Relaxed crystal structures

BaCaNi3Ge2 (Pmma), relaxed in r2SCAN:
{"group": "Pmma", "cell": {"a": 9.47, "b": 4.038, "c": 7.325}, "sites": [["Ba", "2a", 0, 0, 0], ["Ca", "2f", 0.25, 0.5, 0.3383], ["Ni", "2e", 0.25, 0, 0.6577], ["Ni", "4j", 0.0745, 0.5, 0.6369], ["Ge", "2c", 0, 0, 0.5], ["Ge", "2f", 0.25, 0.5, 0.855]]}

NiInSb (F-43m), relaxed in r2SCAN:
{"group": "F-43m", "cell": {"a": 6.222}, "sites": [["Ni", "4a", 0, 0, 0], ["In", "4c", 0.25, 0.25, 0.25], ["Sb", "4d", 0.75, 0.75, 0.75]]}

NiPb2 (I4/mcm), relaxed in r2SCAN:
{"group": "I4/mcm", "cell": {"a": 6.732, "c": 5.712}, "sites": [["Ni", "4a", 0, 0, 0.25], ["Pb", "8h", 0.1681, 0.6681, 0]]}

Ni2In2Sn (P-3m1), relaxed in r2SCAN:
{"group": "P-3m1", "cell": {"a": 4.368, "c": 5.334}, "sites": [["Sn", "1a", 0, 0, 0], ["Ni", "2d", "1/3", "2/3", 0.1413], ["In", "2d", "1/3", "2/3", 0.6427]]}

Ni4Ga2Ge5 (R-3m), relaxed in r2SCAN:
{"group": "R-3m", "cell": {"a": 3.996, "c": 34.752}, "sites": [["Ge", "3a", 0, 0, 0], ["Ge", "6c", 0, 0, 0.1434], ["Ni", "6c", 0, 0, 0.2141], ["Ga", "6c", 0, 0, 0.2828], ["Ni", "6c", 0, 0, 0.355], ["Ge", "6c", 0, 0, 0.4265]]}

Ni4Ga2Ge5 (R-3m), relaxed in r2SCAN:
{"group": "R-3m", "cell": {"a": 4.025, "c": 34.269}, "sites": [["Ge", "3a", 0, 0, 0], ["Ge", "6c", 0, 0, 0.1418], ["Ni", "6c", 0, 0, 0.2125], ["Ge", "6c", 0, 0, 0.2815], ["Ni", "6c", 0, 0, 0.3563], ["Ga", "6c", 0, 0, 0.4296]]}

Ni4Ga2Ge5 (R3m), relaxed in r2SCAN:
{"group": "R3m", "cell": {"a": 4.024, "c": 34.372}, "sites": [["Ga", "3a", 0, 0, 0], ["Ge", "3a", 0, 0, 0.1412], ["Ni", "3a", 0, 0, 0.2132], ["Ge", "3a", 0, 0, 0.2827], ["Ni", "3a", 0, 0, 0.353], ["Ge", "3a", 0, 0, 0.4244], ["Ge", "3a", 0, 0, 0.5702], ["Ni", "3a", 0, 0, 0.6419], ["Ga", "3a", 0, 0, 0.7143], ["Ni", "3a", 0, 0, 0.7841], ["Ge", "3a", 0, 0, 0.8551]]}

Ni2InSn2Sb (R-3m), relaxed in PBEsol:
{"group": "R-3m", "cell": {"a": 4.364, "c": 43.231}, "sites": [["In", "6c", 0, 0, 0.0605], ["Ni", "6c", 0, 0, 0.1237], ["Sn", "6c", 0, 0, 0.187], ["Sn", "6c", 0, 0, 0.3122], ["Ni", "6c", 0, 0, 0.3735], ["Sb", "6c", 0, 0, 0.4349]]}

Ni3InSn4Sb (P-3m1), relaxed in r2SCAN:
{"group": "P-3m1", "cell": {"a": 4.403, "c": 21.567}, "sites": [["Sn", "2d", "1/3", "2/3", 0.0416], ["Ni", "2d", "1/3", "2/3", 0.9168], ["Sn", "2c", 0, 0, 0.125], ["Sn", "2d", "1/3", "2/3", 0.7914], ["Ni", "2c", 0, 0, 0.2486], ["Sn", "2d", "1/3", "2/3", 0.2938], ["In", "2c", 0, 0, 0.3731], ["Ni", "2d", "1/3", "2/3", 0.4198], ["Sb", "2d", "1/3", "2/3", 0.5459]]}

Ni3InSn4Sb (P3m1), relaxed in r2SCAN:
{"group": "P3m1", "cell": {"a": 4.402, "c": 10.789}, "sites": [["Ni", "1a", 0, 0, 0], ["Sb", "1b", "1/3", "2/3", 0.0732], ["Sn", "1a", 0, 0, 0.2483], ["Ni", "1b", "1/3", "2/3", 0.3256], ["Sn", "1c", "2/3", "1/3", 0.4103], ["Sn", "1b", "1/3", "2/3", 0.5778], ["Ni", "1c", "2/3", "1/3", 0.6569], ["Sn", "1a", 0, 0, 0.7475], ["In", "1c", "2/3", "1/3", 0.9061]]}

Ni3InSn4Sb (P3m1), relaxed in r2SCAN:
{"group": "P3m1", "cell": {"a": 3.955, "c": 14.901}, "sites": [["Ni", "1a", 0, 0, 0], ["Ni", "1a", 0, 0, 0.1698], ["Ni", "1a", 0, 0, 0.83], ["Sn", "1b", "1/3", "2/3", 0.0856], ["Sn", "1c", "2/3", "1/3", 0.9168], ["Sn", "1c", "2/3", "1/3", 0.2532], ["Sn", "1b", "1/3", "2/3", 0.7502], ["In", "1c", "2/3", "1/3", 0.4437], ["Sb", "1b", "1/3", "2/3", 0.5553]]}
